Relaxed point defects in Hg2WMoO8 (Pc)

Each is one defect in a periodic cell, named by the atoms that it adds and removes. Nearby atoms may have rearranged, and its site needn't be the most stable one. Unless it was free, the lattice is the bulk crystal's, which may come from another functional.

Na in place of one Hg atom (Hg15Mo8NaO64W8, charge -1), loosely relaxed in r2SCAN:
96
Lattice="0 11.2146 0 0.0039 0 -11.2456 -10.7242 5.6073 -0.0151" pbc="T T T"
Hg -1.355 8.344 -11.219
O -6.309 4.44 -10.28
O -0.86 4.46 -10.262
O -4.398 7.268 -10.251
O -6.287 10.053 -10.275
O -9.76 7.25 -10.236
O -0.923 10.053 -10.212
O -4.396 12.872 -10.247
O -9.863 12.979 -10.144
O -2.866 3.396 -8.789
O -7.823 6.213 -8.778
O -2.467 6.19 -8.799
O -8.239 9.011 -8.778
O -2.87 8.995 -8.754
O -7.833 11.813 -8.831
O -2.481 11.803 -8.756
O -8.224 14.656 -8.781
Mo -4.042 2.125 -8.473
W -6.67 4.899 -8.481
W -1.281 4.909 -8.474
Mo -9.401 7.731 -8.467
Mo -4.049 7.718 -8.472
W -6.672 10.525 -8.494
Mo -9.432 13.391 -8.483
W -1.305 10.511 -8.426
O -5.514 3.065 -8.184
O -0.15 3.06 -8.157
O -5.185 5.842 -8.18
O -5.513 8.655 -8.184
O -5.197 11.472 -8.169
O -10.571 5.885 -8.126
O -10.56 11.482 -8.147
O -0.15 8.746 -8.025
O -7.114 4.566 -6.678
O -1.767 4.556 -6.682
O -3.604 7.345 -6.695
O -8.949 7.371 -6.692
O -7.114 10.162 -6.699
O -8.922 12.948 -6.688
O -3.613 12.99 -6.693
O -1.822 10.183 -6.636
Hg -6.719 8.465 -5.654
Hg -6.776 14.057 -5.65
Hg -1.33 2.888 -5.606
Hg -3.989 5.645 -5.642
Hg -9.346 5.673 -5.634
Hg -1.391 8.476 -5.605
Hg -9.349 11.273 -5.642
Hg -3.995 11.292 -5.632
O -6.261 6.755 -4.66
O -0.963 1.154 -4.619
O -4.393 3.949 -4.6
O -0.97 6.767 -4.596
O -9.797 9.591 -4.624
O -4.396 9.584 -4.602
O -6.317 12.373 -4.619
O -9.773 15.178 -4.619
O -8.286 7.705 -3.283
O -7.786 4.955 -3.177
O -7.789 10.564 -3.185
O -2.917 2.182 -3.113
O -2.439 4.977 -3.117
O -2.921 7.8 -3.112
O -2.452 10.604 -3.114
O -8.279 13.396 -3.146
W -6.677 6.302 -2.873
W -1.303 0.713 -2.82
Mo -4.07 3.48 -2.826
W -1.292 6.294 -2.804
Mo -9.394 9.024 -2.842
Mo -4.067 9.097 -2.83
W -6.696 11.903 -2.831
Mo -9.424 14.697 -2.85
O -5.559 8.181 -2.552
O -0.189 2.534 -2.508
O -5.174 5.391 -2.537
O -0.179 8.173 -2.525
O -10.536 10.982 -2.476
O -5.185 11.003 -2.509
O -5.552 13.781 -2.522
O -10.538 16.591 -2.538
O -8.869 9.335 -1.191
O -7.162 6.659 -1.092
O -3.622 9.448 -1.051
O -7.208 12.235 -1.054
O -8.968 15.067 -1.078
O -1.777 1.045 -1.023
O -3.618 3.843 -1.049
O -1.79 6.659 -1.025
Hg -6.758 8.37 -0.058
Hg -1.346 2.763 -0.018
Hg -9.355 5.55 -0.023
Hg -4.006 5.555 -0.02
Na -9.457 11.141 -0.045
Hg -3.993 11.164 -0.019
Hg -6.775 13.932 -0.013

Na in place of one Hg atom (Hg15Mo8NaO64W8, charge +1), loosely relaxed in r2SCAN:
96
Lattice="0 11.2146 0 0.0039 0 -11.2456 -10.7242 5.6073 -0.0151" pbc="T T T"
O -0.99 4.471 -10.311
O -9.7 7.289 -10.293
O -4.345 7.286 -10.273
O -6.397 10.144 -10.272
O -1.033 10.16 -10.337
O -6.392 4.418 -10.239
O -4.367 12.923 -10.217
O -8.581 12.303 -9.839
O -2.52 6.198 -8.773
O -8.184 8.961 -8.754
O -2.84 8.99 -8.775
O -2.847 3.421 -8.708
O -7.867 6.182 -8.743
O -2.514 11.799 -8.713
O -8.004 11.732 -8.629
O -8.222 14.608 -8.555
W -6.653 4.928 -8.451
W -1.297 4.915 -8.505
Mo -9.412 7.726 -8.507
Mo -3.975 7.688 -8.507
W -1.304 10.528 -8.509
Mo -4.035 2.153 -8.437
O -0.139 8.603 -8.428
W -6.548 10.331 -8.436
O -10.558 5.879 -8.256
O -10.592 11.573 -8.332
Mo -9.357 13.323 -8.274
O -5.492 3.112 -8.151
O -0.133 3.121 -8.248
O -5.199 5.928 -8.216
O -5.477 8.74 -8.217
O -5.276 11.525 -8.183
O -1.632 4.608 -6.688
O -9.039 7.378 -6.705
O -3.614 7.373 -6.716
O -1.636 10.111 -6.709
O -7.12 10.151 -6.663
O -3.637 12.971 -6.663
O -7.036 4.637 -6.626
O -9.168 13.072 -6.494
Hg -1.3 2.913 -5.611
Hg -9.373 5.696 -5.622
Hg -3.993 5.704 -5.619
Hg -1.353 8.452 -5.61
Hg -3.979 11.276 -5.604
Hg -6.668 14.156 -5.583
Hg -6.859 8.467 -5.544
Hg -9.42 11.287 -5.506
O -6.349 12.391 -4.674
O -0.979 1.172 -4.628
O -4.371 3.992 -4.619
O -6.345 6.74 -4.625
O -1.025 6.733 -4.618
O -9.776 9.526 -4.625
O -4.36 9.535 -4.638
O -9.733 15.202 -4.601
O -8.319 7.678 -3.187
O -7.771 10.538 -3.214
O -2.935 2.179 -3.124
O -7.776 4.917 -3.075
O -2.44 4.968 -3.065
O -2.938 7.774 -3.062
O -2.429 10.572 -3.148
O -8.316 13.363 -3.137
W -6.679 11.888 -2.877
W -1.31 0.695 -2.836
Mo -4.074 3.484 -2.841
W -6.686 6.289 -2.824
W -1.312 6.302 -2.806
Mo -9.414 9.017 -2.802
Mo -4.082 9.095 -2.844
Mo -9.433 14.685 -2.841
O -5.576 8.2 -2.563
O -0.215 8.181 -2.578
O -5.15 11.005 -2.598
O -5.57 13.801 -2.601
O -0.217 2.547 -2.484
O -5.157 5.415 -2.529
O -10.535 11.005 -2.518
O -10.534 16.608 -2.532
O -8.92 9.408 -1.161
O -3.652 9.497 -1.061
O -7.104 12.239 -1.102
O -1.821 1.026 -1.046
O -3.673 3.82 -1.044
O -7.133 6.681 -1.041
O -1.713 6.673 -0.987
O -9.046 15.002 -1.029
Na -9.905 11.163 -0.191
Hg -9.35 5.559 -0.057
Hg -4.041 5.56 -0.057
Hg -6.862 8.476 -0.115
Hg -1.484 8.474 -0.102
Hg -4.005 11.24 -0.056
Hg -1.424 2.747 -0.044
Hg -6.736 13.925 -0.032

Na in place of one Hg atom (Hg15Mo8NaO64W8, atomic moments summing to 0.9 μB), loosely relaxed in r2SCAN:
96
Lattice="0 11.2146 0 0.0039 0 -11.2456 -10.7242 5.6073 -0.0151" pbc="T T T"
O -1.025 10.177 -10.356
O -6.413 4.424 -10.252
O -0.98 4.465 -10.321
O -9.698 7.289 -10.303
O -4.316 7.294 -10.297
O -6.421 10.157 -10.293
O -4.364 12.941 -10.23
O -8.597 12.309 -9.858
O -2.459 6.22 -8.778
O -2.785 9.045 -8.781
O -2.821 3.424 -8.704
O -7.887 6.164 -8.737
O -8.145 8.916 -8.729
O -7.985 11.747 -8.658
O -2.508 11.849 -8.714
W -6.652 4.92 -8.451
W -1.285 4.897 -8.506
Mo -3.925 7.646 -8.512
Mo -9.403 7.696 -8.504
W -1.359 10.509 -8.516
O -8.186 14.581 -8.535
Mo -4.029 2.149 -8.44
O -0.1 8.628 -8.414
W -6.507 10.303 -8.437
O -10.585 5.866 -8.269
O -10.568 11.564 -8.321
Mo -9.346 13.304 -8.27
O -0.093 3.136 -8.249
O -5.446 3.184 -8.16
O -5.23 5.971 -8.238
O -5.387 8.846 -8.223
O -5.304 11.601 -8.194
O -1.624 4.606 -6.681
O -9.054 7.356 -6.69
O -3.61 7.355 -6.699
O -1.642 10.132 -6.686
O -7.126 10.174 -6.655
O -3.653 12.979 -6.651
O -7.021 4.642 -6.614
O -9.154 13.051 -6.481
Hg -1.308 2.901 -5.623
Hg -9.399 5.666 -5.64
Hg -3.997 5.688 -5.622
Hg -6.855 8.474 -5.57
Hg -1.374 8.45 -5.622
Hg -3.992 11.264 -5.625
Hg -6.671 14.148 -5.596
Hg -9.42 11.264 -5.521
O -6.358 12.388 -4.674
O -0.99 1.169 -4.623
O -4.369 3.98 -4.616
O -1.039 6.737 -4.611
O -6.357 6.751 -4.627
O -9.794 9.519 -4.617
O -4.362 9.533 -4.637
O -9.749 15.183 -4.602
O -8.327 7.679 -3.184
O -7.78 10.534 -3.216
O -2.939 2.174 -3.115
O -7.787 4.919 -3.087
O -2.448 4.968 -3.058
O -2.945 7.775 -3.054
O -2.433 10.567 -3.143
O -8.321 13.36 -3.136
W -6.688 11.886 -2.878
W -1.317 0.692 -2.831
Mo -4.08 3.48 -2.837
W -6.696 6.291 -2.831
W -1.321 6.305 -2.802
Mo -9.423 9.015 -2.8
Mo -4.09 9.097 -2.842
Mo -9.44 14.681 -2.84
O -5.584 8.199 -2.566
O -0.22 8.179 -2.571
O -5.158 11.005 -2.601
O -5.577 13.797 -2.6
O -0.223 2.541 -2.476
O -5.168 5.411 -2.54
O -10.543 11.007 -2.513
O -10.537 16.604 -2.535
O -8.926 9.412 -1.163
O -3.668 9.5 -1.06
O -7.112 12.236 -1.106
O -1.826 1.017 -1.042
O -3.683 3.818 -1.043
O -7.136 6.679 -1.046
O -1.717 6.676 -0.983
O -9.045 14.998 -1.032
Na -9.908 11.156 -0.183
Hg -4.043 5.557 -0.054
Hg -6.861 8.463 -0.096
Hg -1.503 8.473 -0.075
Hg -1.422 2.729 -0.026
Hg -9.362 5.544 -0.041
Hg -4.022 11.231 -0.033
Hg -6.75 13.912 -0.015
